Relaxed crystal structures

Co3Cu (R-3m), relaxed in r2SCAN:
{"group": "R-3m", "cell": {"a": 2.487, "c": 49.114}, "sites": [["Co", "6c", 0, 0, 0.0641], ["Co", "6c", 0, 0, 0.1872], ["Co", "6c", 0, 0, 0.438], ["Cu", "6c", 0, 0, 0.312]]}

Co3Pd (R-3m), relaxed in r2SCAN:
{"group": "R-3m", "cell": {"a": 2.582, "c": 49.998}, "sites": [["Co", "6c", 0, 0, 0.0676], ["Co", "6c", 0, 0, 0.1865], ["Co", "6c", 0, 0, 0.4402], ["Pd", "6c", 0, 0, 0.309]]}

Co12PdCu2 (C2/m), relaxed in r2SCAN:
{"group": "C2/m", "cell": {"a": 4.339, "b": 7.52, "c": 20.667, "beta": 94.34}, "sites": [["Pd", "4i", 0.839, 0, 0.0539], ["Cu", "8j", 0.8427, 0.3324, 0.0546], ["Co", "4i", 0.5431, 0, 0.159], ["Co", "8j", 0.5462, 0.3329, 0.1588], ["Co", "4i", 0.2462, 0, 0.2549], ["Co", "8j", 0.2466, 0.3334, 0.2548], ["Co", "4i", 0.9478, 0, 0.3533], ["Co", "8j", 0.9481, 0.3332, 0.3532], ["Co", "4i", 0.6493, 0, 0.451], ["Co", "8j", 0.6494, 0.3334, 0.451]]}

Co4Ge3As (Pm), relaxed in r2SCAN:
{"group": "Pm", "cell": {"a": 5.306, "b": 3.274, "c": 5.995, "beta": 89.9}, "sites": [["Co", "1a", 0.002, 0, 0.2], ["Co", "1a", 0.4968, 0, 0.3033], ["Co", "1b", 1, 0.5, 0.7925], ["Co", "1b", 0.4928, 0.5, 0.6986], ["As", "1a", 0.1926, 0, 0.5774], ["Ge", "1a", 0.6913, 0, 0.9228], ["Ge", "1b", 0.7984, 0.5, 0.4251], ["Ge", "1b", 0.3071, 0.5, 0.0678]]}

Co4Ge3As (Pm), no spin, relaxed in r2SCAN:
{"group": "Pm", "cell": {"a": 5.252, "b": 3.293, "c": 5.97, "beta": 89.95}, "sites": [["Co", "1a", 0.002, 0, 0.2], ["Co", "1a", 0.4966, 0, 0.2959], ["Co", "1b", 0.9987, 0.5, 0.7877], ["Co", "1b", 0.4917, 0.5, 0.6943], ["As", "1a", 0.1904, 0, 0.5694], ["Ge", "1a", 0.6906, 0, 0.9217], ["Ge", "1b", 0.796, 0.5, 0.4151], ["Ge", "1b", 0.3053, 0.5, 0.068]]}

Co4Ge3As (P-1), relaxed in r2SCAN:
{"group": "P-1", "cell": {"a": 5.318, "b": 6.561, "c": 5.975, "alpha": 90.07, "beta": 89.44, "gamma": 90}, "sites": [["Co", "2i", 0.0029, 0.1159, 0.2072], ["Co", "2i", 0.0001, 0.6335, 0.2005], ["Co", "2i", 0.503, 0.1219, 0.3042], ["Co", "2i", 0.5017, 0.6288, 0.301], ["As", "2i", 0.1933, 0.1286, 0.5745], ["Ge", "2i", 0.1893, 0.6219, 0.5797], ["Ge", "2i", 0.6954, 0.1266, 0.9334], ["Ge", "2i", 0.7019, 0.6235, 0.9227]]}

Co4Ge3As (R3), relaxed in r2SCAN:
{"group": "R3", "cell": {"a": 6.566, "c": 7.895}, "sites": [["Co", "3a", 0, 0, 0.136], ["Co", "9b", 0.3422, 0.4234, 0.3022], ["As", "3a", 0, 0, 0.8448], ["Ge", "9b", 0.9502, 0.2203, 0.3968]]}

Co3NiGe4 (R3), relaxed in r2SCAN:
{"group": "R3", "cell": {"a": 6.496, "c": 7.979}, "sites": [["Ni", "3a", 0, 0, 0.136], ["Co", "9b", 0.3488, 0.4215, 0.2853], ["Ge", "3a", 0, 0, 0.8358], ["Ge", "9b", 0.9552, 0.2281, 0.3861]]}
